Relaxed surfaces of SiSeO4 (Pna21)

Miller indices refer to the conventional cell with roughly a = 9.6 Å, b = 6.8 Å, c = 5.2 Å. A slab's termination, or an adsorbate's site, needn't be the most stable one. Unless it was free, the lattice is the bulk crystal's, which may come from another functional.

A (100) slab (32 O, 8 Se and 8 Si atoms), relaxed in r2SCAN+rVV10 with the first 24 atoms held:
48
Lattice="5.2714 0 0 0 6.7657 0 0 0 32.1951" pbc="T T F"
Se 4.065 3.784 11.818
O 2.78 4.729 12.007
O 2.569 1.055 12.241
O 5.205 4.437 13.053
O 0.145 1.347 13.287
Se 1.43 0.401 13.476
Si 5.031 4.164 14.652
O 2.34 1.105 14.841
O 3.682 3.341 14.904
O 1.046 3.425 15.257
O 4.976 5.66 15.321
Si 2.396 2.602 15.509
Se 4.065 6.365 16.686
O 2.78 5.419 16.875
O 2.569 2.328 17.109
O 5.205 5.711 17.921
O 0.145 2.036 18.155
Se 1.43 2.982 18.344
Si 5.031 5.984 19.52
O 2.34 2.277 19.709
O 3.682 0.042 19.772
O 1.046 6.724 20.125
O 4.976 4.488 20.188
Si 2.396 0.781 20.377
O 2.992 6.122 6.899
Se 4.439 0.039 6.958
O 1.705 2.142 7.23
O 4.281 1.58 7.958
Se 2.864 2.681 8.189
O 0.014 5.864 8.217
Si 5.012 5.956 9.828
O 2.406 2.179 9.87
O 3.589 6.633 10.086
O 4.99 4.432 10.416
O 0.945 0.017 10.492
Si 2.374 0.737 10.651
Se 0.059 3.513 21.607
O 2.73 1.03 21.95
O 1.125 4.698 22.207
O 3.902 3.943 22.438
O 1.059 2.528 23.435
O 0.681 0.045 23.529
Se 2.084 1.267 23.673
Si 1.044 5.268 23.789
Si 3.726 3.968 24.145
O 2.525 5.048 24.38
O 3.45 2.503 24.62
O 5.117 4.631 24.647

A (010) slab (32 O, 8 Se and 8 Si atoms), relaxed in r2SCAN+rVV10:
48
Lattice="5.2714 0 0 0 9.7358 0 0 0 26.7416" pbc="T T F"
O 4.926 2.641 5.96
Se 4.511 3.715 7.067
O 0.647 4.776 7.132
Se 1.137 6.178 8.354
O 1.045 0.507 8.631
O 4.877 2.834 8.654
O 3.671 0.406 8.841
Si 4.983 1.291 9.089
O 2.23 5.008 9.236
O 5.117 6.292 9.3
Si 2.284 9.434 9.322
O 2.244 7.88 9.364
O 2.269 2.675 10.517
Si 2.173 4.337 10.685
O 5.159 1.464 10.773
O 2.189 0.179 10.994
O 0.803 4.499 11.507
Se 1.409 1.575 11.572
O 3.418 4.834 11.569
Se 3.925 7.984 12.106
Si 4.814 5.082 12.298
O 5.053 6.674 12.581
O 4.861 9.247 12.961
O 2.673 7.681 13.073
O 2.673 2.813 13.669
O 4.861 4.379 13.781
O 5.053 1.806 14.16
Si 4.814 0.214 14.443
Se 3.925 3.116 14.635
Se 1.409 6.443 15.169
O 0.803 9.367 15.235
O 3.418 9.702 15.173
O 2.189 5.046 15.747
O 5.159 6.331 15.969
Si 2.173 9.205 16.057
O 2.269 7.543 16.225
O 5.117 1.424 17.442
O 2.244 3.012 17.377
Si 2.284 4.566 17.42
O 2.23 0.14 17.506
Si 4.983 6.158 17.652
O 3.671 5.274 17.9
O 1.045 5.375 18.111
O 4.877 7.702 18.087
Se 1.137 1.31 18.388
O 0.647 9.644 19.609
Se 4.511 8.583 19.675
O 4.926 7.509 20.782

A (110) slab (32 O, 8 Se and 8 Si atoms), relaxed in r2SCAN+rVV10 with the first 14 atoms held:
48
Lattice="5.2714 0 0 0 11.8558 0 0 0 25.1759" pbc="T T F"
Si 2.396 0.094 10.696
Se 1.43 3.02 11.343
O 2.34 1.497 11.543
O 4.976 7.031 11.817
O 2.569 10.792 11.833
Se 1.43 9.405 12.001
O 2.78 5.617 12.506
O 0.145 10.1 12.67
Se 4.065 6.312 13.175
O 5.205 4.924 13.343
O 2.34 8.686 13.359
O 4.976 2.364 13.633
Se 4.065 0.841 13.833
Si 5.031 3.767 14.48
O 3.983 3.001 6.041
Se 4.387 3.136 7.566
O 4.775 1.307 7.849
O 2.791 4.147 8.086
O 4.96 10.506 8.087
Se 4.166 8.948 8.365
Si 5.001 0.099 8.914
O 2.911 9.231 9.324
Si 2.658 4.962 9.506
O 0.108 8.169 9.487
O 3.913 5.981 9.595
O 1.147 11.852 9.696
O 1.271 5.798 9.8
O 3.807 0.131 9.96
O 0.42 2.792 10.104
Si 5.227 6.689 10.199
O 2.842 3.78 10.617
O 0.207 0.081 14.559
Si 2.591 9.028 14.976
O 3.056 1.069 15.071
O 1.171 3.73 15.216
O 3.907 9.919 15.376
O 3.783 3.865 15.48
O 1.278 9.736 15.581
O 2.744 7.548 15.689
Si 0.023 10.755 15.67
O 0.275 6.486 15.851
Si 2.365 3.762 16.262
Se 1.531 6.768 16.811
O 2.324 5.211 17.089
O 0.155 11.569 17.09
O 2.139 2.553 17.327
Se 1.751 0.725 17.61
O 1.347 0.86 19.135

A (210) slab (48 O, 12 Se and 12 Si atoms), relaxed in r2SCAN+rVV10 with the first 31 atoms held:
72
Lattice="5.2714 0 0 0 16.6698 0 0 0 27.5652" pbc="T T F"
Si 5.031 11.965 11.296
O 1.046 11.012 11.356
O 2.569 16.342 11.474
O 4.976 3.503 12.028
Se 1.43 15.089 12.094
O 2.569 9.041 12.218
Si 5.031 5.108 12.359
O 0.145 15.968 12.494
Se 4.065 2.134 12.725
O 4.976 12.789 12.712
O 0.145 8.192 12.896
O 3.682 5.629 13.044
O 1.046 5.355 13.282
O 2.78 2.791 13.43
Se 1.43 8.85 13.602
O 2.34 14.864 13.614
O 2.78 11.686 13.833
Si 2.396 5.876 13.967
O 5.205 1.943 14.109
Se 4.065 12.564 14.232
O 2.34 7.481 14.299
O 5.205 11.312 14.853
Si 2.396 15.688 15.031
O 3.682 16.642 14.971
Si 5.031 0.787 15.247
O 1.046 16.503 15.307
O 2.569 5.164 15.425
Se 1.43 3.912 16.046
O 4.976 8.995 15.979
O 2.569 14.532 16.169
Si 5.031 10.6 16.311
O 0.443 0.135 7.567
O 5.209 14.15 7.639
Se 1.031 1.665 8.354
Se 4.63 12.603 8.365
O 3.04 12.764 8.395
Si 0.202 15.485 8.527
O 2.567 1.062 9.064
O 1.575 15.319 9.358
O 4.217 15.734 9.499
O 0.076 1.868 9.62
O 2.71 9.126 9.783
Si 2.768 16.303 9.85
O 5.183 13.034 10.043
O 2.572 6.373 10.088
Se 3.88 7.274 10.194
O 5.024 6.062 10.983
Si 2.434 10.135 11.013
O 3.649 11.211 11.05
Se 4.402 7.457 16.6
O 4.914 1.609 16.693
O 0.158 4.678 16.65
O 0.16 13.683 16.967
O 1.12 10.841 17.088
O 3.73 11.031 17.127
O 2.678 3.703 17.278
O 0.658 7.112 17.462
Se 1.521 14.212 17.638
O 3.362 7.875 17.758
O 2.69 0.834 18.007
Si 2.379 11.173 18
O 2.338 12.808 18.34
Se 4.155 1.385 18.359
Si 3.26 4.444 18.634
Si 0.656 6.265 18.878
O 4.477 5.488 18.982
O 1.909 5.23 19.132
O 3.928 3.006 19.191
O 2.298 10.296 19.349
O 0.814 7.484 19.981
Se 2.237 8.652 20.296
O 1.721 9.235 21.675
